Relaxed structures from a DFT study of vanadium on Mo's site beside an adatom of H in free-standing monolayer 2H-MoSe2

They can include metastable forms and reference structures, such as a clean host or a free molecule. Learned potentials proposed many of the starting structures, and made any amorphous part.

A slab (HMo35Se72V, charge +2, net moment 2 μB), relaxed in r2SCAN+rVV10:
109
Lattice="19.822 0 0 -9.911 17.1663 0 0 0 19" pbc="T T F"
Se 0.01 1.881 7.225
Se 3.311 1.91 7.19
Se 6.61 1.908 7.188
Se 9.91 1.907 7.186
Se 13.211 1.907 7.198
Se 16.512 1.915 7.195
Se -1.651 4.765 7.189
Se 1.655 4.765 7.191
Se 4.958 4.77 7.188
Se 8.259 4.767 7.183
Se 11.56 4.768 7.188
Se 14.862 4.769 7.189
Se -3.304 7.627 7.189
Se 0.001 7.626 7.187
Se 3.303 7.628 7.183
Se 6.606 7.627 7.186
Se 9.911 7.626 7.187
Se 13.214 7.628 7.183
Se -4.957 10.491 7.188
Se -1.652 10.489 7.183
Se 1.652 10.49 7.187
Se 4.956 10.485 7.189
Se 8.258 10.485 7.198
Se 11.562 10.485 7.19
Se 6.603 13.339 7.186
Se 9.916 13.339 7.193
Se -6.611 13.354 7.192
Se -3.306 13.353 7.187
Se 0.001 13.351 7.186
Se 3.309 13.353 7.199
Se -8.278 16.233 7.222
Se -4.957 16.216 7.192
Se -1.653 16.21 7.184
Se 1.649 16.215 7.191
Se 4.943 16.213 7.185
Se 8.298 16.234 7.317
Mo 6.614 -0.001 8.848
Mo 9.904 0 8.848
Mo 4.96 2.863 8.85
Mo 8.261 2.863 8.846
Mo 11.556 2.861 8.85
Mo 0 5.719 8.85
Mo 3.306 5.727 8.848
Mo 6.611 5.721 8.846
Mo 9.906 5.719 8.846
Mo 13.213 5.726 8.848
Mo 16.516 5.718 8.85
Mo -1.65 8.584 8.846
Mo 1.654 8.582 8.846
Mo 4.952 8.578 8.848
Mo 8.257 8.575 8.85
Mo 11.566 8.578 8.848
Mo 14.862 8.58 8.846
Mo -3.301 11.444 8.846
Mo -0.002 11.443 8.845
Mo 3.305 11.437 8.85
Mo -1.651 14.305 8.846
Mo 1.647 14.308 8.85
Mo 3.313 0.01 8.858
Mo 16.426 0.037 8.872
V 0.104 0.052 8.877
Mo -1.658 2.87 8.86
Mo 1.669 2.866 8.858
Mo 14.864 2.869 8.858
Mo 6.599 11.441 8.857
Mo 9.918 11.436 8.857
Mo 13.211 11.442 8.85
Mo 8.251 14.205 8.872
Mo -4.957 14.306 8.85
Mo 4.969 14.312 8.859
Mo 11.561 14.297 8.861
Mo 3.299 17.16 8.858
Se 8.299 16.233 10.338
Se 0.017 1.907 10.505
Se 3.32 1.916 10.52
Se 6.613 1.908 10.508
Se 9.906 1.907 10.509
Se 13.202 1.912 10.512
Se 16.505 1.936 10.53
Se -1.651 4.777 10.517
Se 1.658 4.776 10.512
Se 4.96 4.773 10.507
Se 8.259 4.767 10.509
Se 11.559 4.771 10.507
Se 14.859 4.779 10.513
Se -3.304 7.631 10.505
Se 0.001 7.63 10.506
Se 3.302 7.629 10.51
Se 6.605 7.624 10.509
Se 9.912 7.623 10.507
Se 13.215 7.628 10.51
Se -4.953 10.489 10.505
Se -1.652 10.489 10.507
Se 1.648 10.489 10.507
Se 4.949 10.477 10.512
Se 8.257 10.475 10.511
Se 11.569 10.477 10.513
Se -6.601 13.347 10.515
Se -0.002 13.349 10.507
Se 3.299 13.348 10.506
Se 6.588 13.323 10.538
Se 9.931 13.322 10.532
Se -3.302 13.35 10.507
Se -8.25 16.226 10.51
Se -4.946 16.213 10.512
Se -1.653 16.209 10.51
Se 1.637 16.212 10.512
Se 4.921 16.207 10.54
H 8.218 16.19 11.817

A slab (HMo35Se72V, charge +2), relaxed in r2SCAN+rVV10:
109
Lattice="19.822 0 0 -9.911 17.1663 0 0 0 19" pbc="T T F"
Se 0.004 1.88 7.223
Se 3.314 1.912 7.19
Se 6.611 1.904 7.187
Se 9.907 1.908 7.187
Se 13.214 1.909 7.199
Se 16.51 1.911 7.195
Se -1.648 4.765 7.192
Se 1.654 4.759 7.194
Se 4.955 4.77 7.188
Se 8.263 4.769 7.183
Se 11.562 4.765 7.187
Se 14.86 4.772 7.19
Se -3.303 7.623 7.188
Se -0.002 7.628 7.186
Se 3.306 7.63 7.183
Se 6.608 7.623 7.187
Se 9.908 7.627 7.187
Se 13.218 7.63 7.185
Se -4.959 10.491 7.188
Se -1.649 10.491 7.184
Se 1.654 10.486 7.187
Se 4.954 10.486 7.19
Se 8.262 10.487 7.199
Se 11.564 10.48 7.19
Se -3.304 13.348 7.186
Se 6.606 13.337 7.188
Se 9.911 13.337 7.195
Se -6.609 13.355 7.194
Se -0.002 13.353 7.187
Se 3.313 13.356 7.2
Se -8.278 16.227 7.222
Se -4.962 16.217 7.195
Se -1.649 16.213 7.184
Se 1.65 16.211 7.19
Se 4.943 16.214 7.187
Se 8.307 16.239 7.318
Mo 9.911 0 8.848
Mo 8.257 2.866 8.846
Mo 11.556 2.859 8.85
Mo 3.305 5.73 8.848
Mo 6.611 5.715 8.846
Mo 9.913 5.721 8.846
Mo 13.209 5.728 8.848
Mo -4.953 8.582 8.846
Mo -1.653 8.586 8.846
Mo 1.653 8.575 8.846
Mo 4.957 8.579 8.848
Mo 8.256 8.576 8.85
Mo 11.565 8.573 8.848
Mo -3.302 11.439 8.846
Mo 0.003 11.444 8.846
Mo 3.303 11.44 8.85
Mo -1.656 14.308 8.846
Mo 1.648 14.304 8.85
Mo -3.296 17.162 8.848
Mo 3.304 0.016 8.859
Mo 16.429 0.036 8.874
V 0.11 0.059 8.875
Mo 1.666 2.852 8.859
Mo 4.964 2.863 8.85
Mo 14.869 2.873 8.858
Mo 18.161 2.867 8.861
Mo 0.003 5.723 8.85
Mo 16.515 5.715 8.85
Mo 6.599 11.435 8.858
Mo 9.925 11.436 8.859
Mo 13.209 11.442 8.851
Mo 8.251 14.208 8.874
Mo -4.95 14.304 8.851
Mo 4.973 14.313 8.86
Mo 11.56 14.294 8.862
Mo 3.295 17.162 8.858
Se 8.307 16.238 10.337
Se 0.011 1.906 10.508
Se 3.323 1.918 10.522
Se 6.615 1.904 10.508
Se 9.904 1.908 10.508
Se 13.205 1.914 10.511
Se 16.503 1.933 10.533
Se -1.649 4.778 10.516
Se 1.658 4.77 10.51
Se 4.957 4.773 10.508
Se 8.263 4.769 10.509
Se 11.56 4.767 10.508
Se 14.856 4.782 10.514
Se -3.302 7.628 10.506
Se -0.002 7.632 10.508
Se 3.305 7.631 10.51
Se 6.607 7.62 10.508
Se 9.91 7.624 10.508
Se 13.219 7.631 10.51
Se -4.955 10.489 10.507
Se -1.648 10.491 10.507
Se 1.65 10.484 10.507
Se 4.946 10.478 10.513
Se 8.261 10.476 10.511
Se 11.572 10.472 10.514
Se -6.598 13.349 10.515
Se -3.3 13.346 10.508
Se 3.303 13.35 10.506
Se 6.589 13.319 10.538
Se 9.927 13.32 10.534
Se -0.005 13.35 10.507
Se -8.252 16.221 10.51
Se -4.95 16.214 10.509
Se -1.649 16.212 10.51
Se 1.639 16.208 10.513
Se 4.92 16.208 10.539
H 8.232 16.198 11.817

A slab (HMo35Se72V, charge +2, net moment 2 μB), relaxed in r2SCAN+rVV10:
109
Lattice="19.822 0 0 -9.911 17.1663 0 0 0 19" pbc="T T F"
Se 3.296 1.908 7.802
Se 6.604 1.91 7.779
Se 9.911 1.909 7.769
Se 13.218 1.911 7.778
Se 16.526 1.909 7.802
Se -1.651 4.756 7.792
Se 1.65 4.755 7.793
Se 4.955 4.766 7.78
Se 8.259 4.769 7.769
Se 11.563 4.769 7.769
Se 14.867 4.766 7.78
Se -3.303 7.626 7.772
Se 0 7.619 7.78
Se 3.303 7.626 7.772
Se 6.607 7.629 7.767
Se 9.911 7.63 7.767
Se 13.215 7.629 7.766
Se -4.957 10.492 7.768
Se -1.652 10.489 7.767
Se 1.652 10.489 7.767
Se 4.957 10.492 7.768
Se 8.261 10.493 7.771
Se 11.561 10.493 7.771
Se -6.611 13.358 7.775
Se -3.307 13.355 7.772
Se 0 13.353 7.767
Se 3.308 13.355 7.772
Se 6.611 13.358 7.775
Se 9.911 13.36 7.785
Se -4.963 16.219 7.782
Se -1.654 16.216 7.77
Se 1.654 16.216 7.77
Se 4.963 16.219 7.781
Se 0 1.869 7.874
Se -8.299 16.24 7.854
Se 8.299 16.24 7.854
Mo 6.61 0.001 9.437
Mo 9.911 0.002 9.429
Mo 13.213 0.001 9.437
Mo 4.959 2.863 9.449
Mo 8.262 2.863 9.432
Mo 11.56 2.863 9.432
Mo 14.863 2.863 9.449
Mo -3.307 5.726 9.441
Mo 0 5.718 9.449
Mo 3.307 5.726 9.442
Mo 6.61 5.726 9.432
Mo 9.911 5.723 9.428
Mo 13.212 5.726 9.432
Mo -4.958 8.584 9.428
Mo -1.654 8.584 9.432
Mo 1.654 8.584 9.432
Mo 4.957 8.584 9.428
Mo 8.258 8.582 9.428
Mo 11.564 8.582 9.428
Mo -6.608 11.444 9.431
Mo -3.303 11.443 9.428
Mo 0 11.444 9.427
Mo 3.303 11.443 9.428
Mo 6.608 11.444 9.431
Mo 9.911 11.445 9.437
Mo -4.957 14.307 9.438
Mo -1.65 14.307 9.429
Mo 1.651 14.307 9.429
Mo 4.958 14.308 9.438
V 0 0.007 9.506
Mo 3.323 0.007 9.464
Mo 16.499 0.007 9.464
Mo 1.675 2.876 9.482
Mo 18.147 2.877 9.481
Mo 8.253 14.283 9.456
Mo 11.569 14.283 9.456
Se 3.33 1.912 11.13
Se 6.621 1.909 11.098
Se 9.911 1.908 11.092
Se 13.201 1.909 11.098
Se 16.492 1.912 11.13
Se -1.667 4.802 11.122
Se 1.667 4.801 11.121
Se 4.966 4.778 11.1
Se 8.263 4.772 11.091
Se 11.559 4.772 11.09
Se 14.856 4.778 11.1
Se -3.308 7.64 11.094
Se 0 7.639 11.096
Se 3.308 7.64 11.094
Se 6.609 7.633 11.091
Se 9.911 7.63 11.087
Se 13.213 7.633 11.09
Se -4.954 10.489 11.088
Se -1.651 10.493 11.089
Se 1.651 10.493 11.089
Se 4.954 10.489 11.089
Se 8.257 10.484 11.091
Se 11.565 10.484 11.091
Se -6.593 13.336 11.106
Se -3.299 13.349 11.09
Se 3.299 13.349 11.09
Se 6.594 13.336 11.106
Se 9.911 13.335 11.114
Se 0 13.351 11.088
Se -8.224 16.185 11.104
Se -4.935 16.207 11.11
Se -1.646 16.211 11.092
Se 1.647 16.211 11.092
Se 4.935 16.207 11.11
Se 8.223 16.184 11.105
H -0.012 0.364 11.234
Se 0 2.04 11.186

A slab (HMo35Se72V, charge +2, net moment 2 μB), relaxed in r2SCAN+rVV10:
109
Lattice="19.822 0 0 -9.911 17.1663 0 0 0 19" pbc="T T F"
Se 3.298 1.903 7.805
Se 6.605 1.908 7.787
Se 9.911 1.908 7.779
Se 13.217 1.909 7.786
Se 16.524 1.904 7.805
Se -1.652 4.762 7.791
Se 1.65 4.76 7.792
Se 4.955 4.764 7.788
Se 8.259 4.768 7.781
Se 11.562 4.768 7.78
Se 14.866 4.766 7.786
Se -3.304 7.627 7.781
Se 0 7.623 7.785
Se 3.304 7.625 7.782
Se 6.608 7.628 7.78
Se 9.911 7.629 7.781
Se 13.214 7.629 7.779
Se -4.958 10.491 7.782
Se -1.652 10.49 7.779
Se 1.653 10.489 7.779
Se 4.958 10.491 7.781
Se 8.262 10.492 7.788
Se 11.56 10.492 7.787
Se -6.613 13.355 7.793
Se -3.308 13.354 7.785
Se 0 13.352 7.779
Se 3.309 13.354 7.785
Se 6.614 13.357 7.792
Se 9.912 13.358 7.804
Se -4.962 16.215 7.792
Se -1.654 16.214 7.781
Se 1.654 16.214 7.781
Se 4.963 16.215 7.79
Se -0.001 1.866 7.865
Se -8.293 16.231 7.865
Se 8.296 16.234 7.868
Mo 6.61 0 9.447
Mo 9.911 0.001 9.44
Mo 13.213 0 9.446
Mo 8.261 2.861 9.442
Mo 11.561 2.861 9.442
Mo -3.306 5.724 9.447
Mo 3.304 5.722 9.447
Mo 6.608 5.723 9.442
Mo 9.91 5.722 9.44
Mo 13.213 5.724 9.442
Mo -1.653 8.584 9.441
Mo 1.653 8.583 9.441
Mo 4.956 8.582 9.441
Mo 8.258 8.58 9.442
Mo 11.563 8.581 9.442
Mo 14.865 8.582 9.44
Mo -6.607 11.441 9.448
Mo -3.303 11.442 9.441
Mo 0 11.444 9.439
Mo 3.304 11.443 9.441
Mo 6.606 11.442 9.447
Mo -1.65 14.305 9.441
Mo 1.651 14.305 9.44
V 0.003 -0.001 9.515
Mo 3.326 0.005 9.475
Mo 16.496 0.005 9.472
Mo 1.668 2.875 9.474
Mo 4.957 2.861 9.455
Mo 14.864 2.862 9.454
Mo 18.154 2.878 9.473
Mo -0.001 5.719 9.451
Mo 9.911 11.442 9.455
Mo -4.957 14.306 9.452
Mo 4.957 14.307 9.451
Mo 8.255 14.283 9.474
Mo 11.568 14.283 9.474
Se 3.322 1.917 11.133
Se 6.617 1.909 11.108
Se 9.911 1.907 11.102
Se 13.205 1.909 11.106
Se 16.5 1.918 11.131
Se -0.003 1.974 11.128
Se -1.661 4.792 11.122
Se 1.658 4.79 11.122
Se 4.962 4.775 11.107
Se 8.261 4.769 11.101
Se 11.56 4.769 11.101
Se 14.859 4.776 11.107
Se -3.306 7.634 11.103
Se 0 7.635 11.103
Se 3.305 7.633 11.103
Se 6.607 7.629 11.102
Se 9.911 7.627 11.101
Se 13.214 7.629 11.102
Se -4.952 10.486 11.103
Se -1.65 10.491 11.101
Se 1.651 10.491 11.1
Se 4.952 10.486 11.103
Se 8.256 10.481 11.107
Se 11.566 10.481 11.108
Se -6.591 13.332 11.122
Se -3.297 13.348 11.104
Se 0.001 13.35 11.1
Se 3.299 13.348 11.103
Se 6.592 13.334 11.121
Se 9.911 13.33 11.134
Se -8.197 16.176 11.131
Se -4.931 16.208 11.123
Se -1.646 16.211 11.103
Se 1.647 16.212 11.102
Se 4.932 16.208 11.122
Se 8.201 16.18 11.128
H -9.905 17.156 11.221

A slab (HMo35Se72V, charge +2, net moment 4 μB), relaxed in r2SCAN+rVV10:
109
Lattice="19.822 0 0 -9.911 17.1663 0 0 0 19" pbc="T T F"
Se 3.314 1.903 7.21
Se 6.614 1.91 7.209
Se 9.907 1.908 7.206
Se 13.194 1.904 7.218
Se 16.509 1.926 7.233
Se -1.658 4.802 7.195
Se 1.658 4.778 7.207
Se 4.962 4.768 7.21
Se 8.258 4.77 7.207
Se 11.556 4.771 7.207
Se 14.855 4.771 7.211
Se -3.309 7.634 7.206
Se 0.004 7.632 7.21
Se 3.307 7.629 7.207
Se 6.608 7.631 7.203
Se 9.909 7.629 7.208
Se 13.21 7.628 7.203
Se -4.951 10.484 7.206
Se -1.649 10.486 7.205
Se 1.652 10.489 7.205
Se 4.956 10.485 7.213
Se 8.258 10.49 7.22
Se 11.562 10.486 7.207
Se -6.586 13.33 7.208
Se -3.294 13.344 7.208
Se 0.002 13.345 7.207
Se 3.3 13.346 7.225
Se 6.589 13.34 7.207
Se 9.915 13.355 7.217
Se -8.197 16.2 7.225
Se -4.915 16.203 7.205
Se -1.647 16.206 7.205
Se 1.63 16.211 7.212
Se 4.891 16.199 7.181
Se -0.004 1.917 7.266
Se 8.272 16.263 7.388
V 0.203 0.008 8.893
Mo 6.627 0 8.87
Mo 9.898 0.002 8.87
Mo 16.317 0.006 8.896
Mo -1.673 2.941 8.878
Mo 1.692 2.893 8.876
Mo 4.957 2.857 8.87
Mo 8.262 2.861 8.868
Mo 11.549 2.865 8.871
Mo 14.838 2.871 8.878
Mo -3.308 5.731 8.87
Mo -0.005 5.723 8.87
Mo 3.31 5.724 8.868
Mo 6.61 5.73 8.867
Mo 9.907 5.723 8.867
Mo 13.206 5.728 8.867
Mo -1.653 8.583 8.866
Mo 1.657 8.587 8.868
Mo 4.96 8.577 8.869
Mo 8.255 8.577 8.87
Mo 11.564 8.583 8.867
Mo 14.86 8.58 8.866
Mo -3.298 11.438 8.867
Mo 0 11.439 8.868
Mo 3.301 11.43 8.873
Mo 6.599 11.445 8.88
Mo 9.921 11.444 8.876
Mo 13.217 11.429 8.869
Mo 8.228 14.201 8.891
Mo -8.217 14.278 8.878
Mo -4.943 14.298 8.871
Mo -1.645 14.299 8.869
Mo 1.639 14.305 8.874
Mo 4.955 14.316 8.883
Mo -6.538 17.157 8.878
Mo 3.275 17.154 8.881
Se 8.263 16.257 10.343
Se 0.004 1.936 10.498
Se 3.321 1.907 10.539
Se 6.617 1.91 10.529
Se 9.904 1.91 10.533
Se 13.186 1.912 10.535
Se 16.499 1.948 10.534
Se -1.659 4.812 10.549
Se 1.661 4.787 10.535
Se 4.964 4.771 10.527
Se 8.258 4.77 10.527
Se 11.554 4.775 10.529
Se 14.852 4.782 10.53
Se -3.309 7.638 10.528
Se 0.003 7.635 10.525
Se 3.306 7.629 10.529
Se 6.608 7.628 10.534
Se 9.911 7.627 10.527
Se 13.211 7.629 10.529
Se -4.949 10.482 10.527
Se -1.651 10.485 10.528
Se 1.648 10.486 10.533
Se 4.95 10.476 10.534
Se 8.261 10.479 10.53
Se 11.568 10.479 10.533
Se -6.578 13.324 10.537
Se -3.292 13.341 10.529
Se -0.003 13.342 10.533
Se 3.291 13.34 10.528
Se 9.929 13.337 10.543
Se -8.179 16.19 10.544
Se -4.907 16.201 10.54
Se -1.648 16.205 10.533
Se 1.619 16.209 10.537
Se 6.577 13.325 10.562
Se 4.871 16.193 10.594
H 8.165 16.159 11.819

A slab (HMo35Se72V, charge +2, net moment 4 μB), relaxed in r2SCAN+rVV10:
109
Lattice="19.822 0 0 -9.911 17.1663 0 0 0 19" pbc="T T F"
Se 9.911 13.333 7.639
Se -8.189 16.176 7.65
Se 6.602 1.915 7.708
Se 9.911 1.912 7.698
Se 13.221 1.914 7.707
Se -1.646 4.775 7.742
Se 1.647 4.775 7.742
Se 4.953 4.764 7.716
Se 8.259 4.763 7.697
Se 11.564 4.763 7.697
Se 14.869 4.764 7.716
Se -3.303 7.624 7.701
Se 0 7.623 7.721
Se 3.303 7.624 7.701
Se 6.603 7.616 7.682
Se 9.911 7.617 7.68
Se 13.22 7.616 7.682
Se -4.945 10.479 7.675
Se -1.646 10.485 7.687
Se 1.647 10.485 7.687
Se 4.945 10.479 7.675
Se 8.255 10.47 7.665
Se 11.567 10.47 7.665
Se -6.575 13.322 7.654
Se -3.294 13.348 7.683
Se 3.294 13.348 7.683
Se 6.576 13.322 7.655
Se 0 13.353 7.687
Se -4.924 16.218 7.684
Se -1.645 16.218 7.696
Se 1.646 16.218 7.696
Se 4.925 16.218 7.684
Se 8.191 16.177 7.651
Se 3.279 1.927 7.753
Se 16.544 1.927 7.752
Se 0.001 1.882 7.923
V 9.912 16.962 9.199
Mo 4.963 8.585 9.346
Mo 8.255 8.574 9.335
Mo 11.568 8.574 9.335
Mo 14.859 8.584 9.346
Mo -3.3 11.439 9.341
Mo 0 11.447 9.349
Mo 3.3 11.439 9.342
Mo 6.605 11.43 9.326
Mo 9.911 11.442 9.314
Mo 13.217 11.43 9.326
Mo -4.952 14.304 9.336
Mo -1.65 14.304 9.348
Mo 1.65 14.304 9.348
Mo 4.952 14.304 9.336
Mo 8.237 14.254 9.302
Mo 11.585 14.254 9.301
Mo 6.616 0.003 9.361
Mo 9.911 0.006 9.358
Mo 13.207 0.003 9.361
Mo 4.961 2.863 9.385
Mo 8.26 2.859 9.362
Mo 11.562 2.859 9.362
Mo 14.862 2.862 9.385
Mo -3.311 5.734 9.38
Mo 0.001 5.733 9.406
Mo 3.311 5.734 9.381
Mo 6.613 5.725 9.36
Mo 9.911 5.721 9.35
Mo 13.21 5.725 9.359
Mo -1.658 8.592 9.362
Mo 1.659 8.592 9.362
Mo -6.559 17.146 9.359
Mo 6.56 17.146 9.358
Mo -1.692 2.946 9.468
Mo 1.692 2.946 9.469
Se -8.264 16.184 10.936
Se 8.265 16.185 10.937
Se 6.622 1.904 11.031
Se 9.911 1.908 11.023
Se 13.2 1.904 11.031
Se 4.976 4.78 11.035
Se 8.267 4.772 11.017
Se 11.555 4.771 11.017
Se 14.847 4.78 11.035
Se 6.615 7.636 11.011
Se 9.911 7.634 10.999
Se 13.208 7.636 11.011
Se -3.321 7.658 11.022
Se 0 7.669 11.033
Se 3.322 7.658 11.023
Se -4.96 10.494 10.999
Se -1.653 10.503 11.013
Se 1.654 10.503 11.013
Se 4.96 10.494 10.999
Se 8.265 10.487 10.984
Se 11.557 10.486 10.983
Se -6.604 13.331 10.987
Se -3.305 13.345 11
Se 3.306 13.346 11.001
Se 6.605 13.331 10.987
Se 9.911 13.343 10.968
Se 0 13.353 11.01
Se -4.929 16.191 11.02
Se -1.644 16.207 11.016
Se 1.645 16.207 11.016
Se 4.93 16.191 11.02
Se 3.33 1.884 11.058
Se 16.493 1.884 11.057
Se -1.689 4.864 11.091
Se 1.69 4.865 11.092
H 0.003 0.806 11.19
Se 0.001 2.289 11.361

A slab (HMo35Se72V), relaxed in r2SCAN+rVV10:
109
Lattice="19.822 0 0 -9.911 17.1663 0 0 0 19" pbc="T T F"
Se 3.296 1.906 7.81
Se 6.602 1.907 7.786
Se 9.911 1.907 7.777
Se 13.219 1.907 7.785
Se 16.526 1.906 7.809
Se -1.65 4.753 7.798
Se 1.65 4.753 7.799
Se 4.953 4.764 7.786
Se 8.258 4.767 7.776
Se 11.564 4.767 7.776
Se 14.869 4.764 7.786
Se -3.303 7.625 7.778
Se 0 7.619 7.785
Se 3.303 7.625 7.778
Se 6.607 7.628 7.774
Se 9.911 7.629 7.773
Se 13.215 7.628 7.774
Se -4.957 10.491 7.774
Se -1.652 10.488 7.774
Se 1.652 10.488 7.774
Se 4.957 10.491 7.774
Se 8.26 10.493 7.778
Se 11.562 10.493 7.778
Se -6.614 13.359 7.786
Se -3.308 13.354 7.779
Se 0 13.352 7.774
Se 3.308 13.354 7.779
Se 6.614 13.359 7.785
Se 9.911 13.358 7.794
Se -4.965 16.217 7.791
Se -1.655 16.214 7.777
Se 1.654 16.214 7.777
Se 4.965 16.217 7.79
Se 0 1.866 7.878
Se -8.3 16.238 7.859
Se 8.301 16.239 7.859
Mo 9.911 -0.001 9.434
Mo 8.261 2.861 9.436
Mo 11.561 2.861 9.435
Mo -3.306 5.726 9.444
Mo 3.306 5.727 9.444
Mo 6.609 5.723 9.435
Mo 9.911 5.722 9.432
Mo 13.213 5.723 9.435
Mo -4.956 8.584 9.432
Mo -1.653 8.583 9.434
Mo 1.653 8.583 9.434
Mo 4.956 8.584 9.432
Mo 8.259 8.582 9.431
Mo 11.563 8.582 9.431
Mo -6.605 11.442 9.436
Mo -3.303 11.443 9.431
Mo 0 11.443 9.43
Mo 3.303 11.443 9.431
Mo 6.605 11.442 9.436
Mo 9.911 11.441 9.441
Mo -4.956 14.305 9.443
Mo -1.651 14.304 9.433
Mo 1.651 14.304 9.432
Mo 4.955 14.305 9.442
Mo -3.301 17.164 9.441
Mo 3.301 17.164 9.441
V 0 0.002 9.504
Mo 3.318 0.006 9.468
Mo 16.504 0.006 9.468
Mo 1.672 2.873 9.482
Mo 4.959 2.863 9.453
Mo 14.863 2.863 9.452
Mo 18.15 2.873 9.482
Mo 0 5.72 9.452
Mo 8.258 14.287 9.46
Mo 11.564 14.287 9.46
Se 3.329 1.911 11.129
Se 6.619 1.906 11.099
Se 9.911 1.906 11.092
Se 13.203 1.906 11.099
Se 16.494 1.911 11.129
Se -1.665 4.797 11.119
Se 1.665 4.797 11.119
Se 4.964 4.777 11.1
Se 8.262 4.77 11.091
Se 11.56 4.77 11.091
Se 14.858 4.777 11.1
Se -3.307 7.639 11.094
Se 0 7.638 11.096
Se 3.307 7.639 11.094
Se 6.609 7.632 11.09
Se 9.911 7.629 11.088
Se 13.213 7.632 11.09
Se -4.953 10.488 11.09
Se -1.651 10.492 11.089
Se 1.651 10.492 11.089
Se 4.953 10.488 11.09
Se 8.256 10.484 11.092
Se 11.566 10.484 11.092
Se -6.596 13.337 11.105
Se -3.299 13.347 11.092
Se 0 13.349 11.089
Se 3.299 13.347 11.091
Se 6.596 13.337 11.105
Se 9.911 13.332 11.115
Se -8.226 16.185 11.107
Se -4.938 16.205 11.11
Se -1.647 16.209 11.093
Se 1.647 16.209 11.093
Se 4.938 16.206 11.11
Se 8.227 16.185 11.106
H 0.003 0.343 11.227
Se 0 2.031 11.178

A slab (HMo35Se72V), relaxed in r2SCAN+rVV10:
109
Lattice="19.822 0 0 -9.911 17.1663 0 0 0 19" pbc="T T F"
Se 3.298 1.904 7.806
Se 6.603 1.907 7.789
Se 9.911 1.908 7.782
Se 13.218 1.908 7.792
Se 16.524 1.904 7.816
Se -1.651 4.758 7.8
Se 1.649 4.754 7.8
Se 4.953 4.765 7.789
Se 8.258 4.768 7.782
Se 11.563 4.768 7.784
Se 14.868 4.765 7.792
Se -3.303 7.627 7.785
Se 0.001 7.622 7.789
Se 3.303 7.626 7.784
Se 6.607 7.629 7.783
Se 9.911 7.63 7.782
Se 13.215 7.629 7.783
Se -4.957 10.491 7.783
Se -1.651 10.489 7.781
Se 1.654 10.489 7.782
Se 4.958 10.492 7.784
Se 8.261 10.494 7.789
Se 11.561 10.494 7.789
Se -6.613 13.357 7.794
Se -3.307 13.353 7.785
Se 0.001 13.352 7.781
Se 3.311 13.355 7.789
Se 6.619 13.361 7.8
Se 9.91 13.358 7.806
Se -4.963 16.214 7.793
Se -1.653 16.213 7.782
Se 1.654 16.214 7.784
Se 4.965 16.217 7.799
Se -0.004 1.863 7.87
Se -8.3 16.236 7.863
Se 8.295 16.238 7.872
Mo 9.91 0 9.439
Mo 13.21 -0.001 9.449
Mo 8.26 2.861 9.44
Mo 11.56 2.862 9.442
Mo -3.305 5.726 9.449
Mo 3.305 5.724 9.448
Mo 6.608 5.723 9.441
Mo 9.91 5.723 9.439
Mo 13.213 5.724 9.442
Mo -4.956 8.584 9.44
Mo -1.652 8.583 9.441
Mo 1.653 8.583 9.441
Mo 4.956 8.583 9.44
Mo 8.259 8.582 9.441
Mo 11.563 8.582 9.44
Mo -6.604 11.443 9.445
Mo -3.303 11.443 9.439
Mo 0.001 11.444 9.438
Mo 3.305 11.443 9.441
Mo 6.606 11.441 9.447
Mo -4.954 14.305 9.448
Mo -1.65 14.305 9.439
Mo 1.651 14.305 9.44
Mo -3.301 17.164 9.445
Mo 3.32 0.006 9.467
Mo 16.497 0.007 9.48
V 19.815 0.004 9.507
Mo 1.667 2.866 9.476
Mo 4.958 2.863 9.453
Mo 14.861 2.864 9.458
Mo 18.154 2.875 9.48
Mo -0.001 5.72 9.454
Mo 9.911 11.441 9.453
Mo 4.956 14.307 9.453
Mo 8.263 14.288 9.477
Mo 11.565 14.287 9.467
Se 3.324 1.911 11.127
Se 6.615 1.907 11.102
Se 9.909 1.907 11.097
Se 13.203 1.909 11.106
Se 16.498 1.919 11.133
Se 0.001 1.983 11.144
Se -1.661 4.792 11.121
Se 1.66 4.786 11.117
Se 4.961 4.774 11.104
Se 8.26 4.769 11.097
Se 11.56 4.77 11.098
Se 14.859 4.778 11.106
Se -3.305 7.637 11.1
Se 0.001 7.636 11.101
Se 3.306 7.634 11.099
Se 6.607 7.629 11.097
Se 9.911 7.628 11.097
Se 13.214 7.631 11.097
Se -4.952 10.488 11.098
Se -1.65 10.491 11.096
Se 1.651 10.491 11.096
Se 4.952 10.486 11.099
Se 8.257 10.482 11.103
Se 11.567 10.483 11.102
Se -6.595 13.34 11.112
Se -3.298 13.348 11.098
Se 0 13.35 11.096
Se 3.298 13.348 11.1
Se 6.595 13.334 11.117
Se 9.918 13.331 11.128
Se -8.23 16.196 11.102
Se -4.939 16.207 11.113
Se -1.648 16.21 11.098
Se 1.644 16.21 11.099
Se 4.929 16.208 11.121
Se 8.19 16.172 11.147
H 19.538 0.146 11.219
